Relaxed point defects in LuRhPd2 (P4/mmm)

Each is one defect in a periodic cell, named by the atoms that it adds and removes. Nearby atoms may have rearranged, and its site needn't be the most stable one. Unless it was free, the lattice is the bulk crystal's, which may come from another functional.

One interstitial H atom (HLu2Pd4Rh2), relaxed in r2SCAN with the lattice free:
9
Lattice="-4.0363 -4.0363 0 -4.0363 4.0363 0 4.0363 0 -4.0633" pbc="T T T"
H -2.11 1.929 -2.301
Pd -0.119 -2.108 -2.086
Pd -2.11 -0.117 -2.086
Pd 1.926 -0.062 -2.086
Pd -0.064 1.929 -2.086
Rh -2.11 -2.108 -0.053
Lu -4.128 -0.089 -0.058
Lu -0.092 -0.089 -0.058
Rh -2.11 1.929 -0.071
